Relaxed point defects in Ti5Rh6Al (Immm)

Each is one defect in a periodic cell, named by the atoms that it adds and removes. Nearby atoms may have rearranged, and its site needn't be the most stable one. Unless it was free, the lattice is the bulk crystal's, which may come from another functional.

One Rh vacancy (Al5Rh29Ti25), relaxed in LDA:
59
Lattice="6.1497 3.3227 -6.0985 6.1497 3.3227 6.0985 -4.0998 -13.2908 0" pbc="T T T"
Ti 2.149 -9.862 -6.006
Ti 4.153 -3.338 -4.238
Rh 2.009 -5.042 -4.066
Rh 6.134 -1.478 -4.05
Ti 3.937 -6.759 -4.036
Ti 4.09 0.05 -3.983
Rh 6.175 1.705 -4.037
Ti 2.104 -9.854 -2.121
Rh 4.051 -4.988 -2.065
Ti 6.135 -3.375 -2.121
Ti 2.032 -3.319 -2.092
Rh -0.021 -8.437 -2.008
Rh 4.107 -8.292 -2.013
Rh 4.103 -1.812 -2.046
Rh 4.124 1.811 -2.042
Rh 8.229 1.784 -2.017
Ti 1.94 -6.652 -1.91
Ti 6.119 -6.649 -1.946
Ti 2.16 -0.019 -1.897
Ti 6.103 0.018 -1.872
Rh -2.022 -11.513 -0.009
Al -0.004 -9.971 0.004
Rh -2.098 -8.469 0.029
Rh 2.043 -8.427 0.02
Ti -0.006 -6.635 0.029
Ti 3.963 -6.611 0.039
Rh 6.113 -4.975 0.002
Rh 2.015 -4.818 0.017
Al 4.094 -3.379 -0.002
Al 8.156 -3.424 0.028
Al -0.009 -3.225 0.02
Rh 6.139 -1.865 -0.001
Rh 2.076 -1.786 0.017
Ti 4.132 -0.024 0.003
Ti 8.186 0.003 -0.036
Rh 6.171 1.838 -0.03
Rh 10.263 1.854 0.01
Al 8.236 3.375 0.023
Rh 10.261 4.998 0.034
Ti 1.924 -6.627 1.929
Ti 2.164 0.004 1.94
Ti 6.089 -0.016 1.863
Rh -0.05 -8.503 2.044
Ti 6.162 -6.582 1.978
Rh 8.21 1.665 2.031
Rh 4.108 1.806 2.039
Rh 4.104 -8.292 2.06
Rh 4.075 -4.939 2.069
Ti 6.205 -3.418 2.104
Rh 4.145 -1.83 2.055
Ti 6.217 3.315 2.054
Ti 2.053 -3.296 2.154
Ti 4.027 -6.643 4.038
Ti 4.134 0.051 4.009
Rh 2.04 -8.348 4.067
Rh 2.021 -5.072 4.085
Rh 6.141 -1.523 4.074
Rh 6.162 1.714 4.081
Ti 4.151 -3.311 4.243
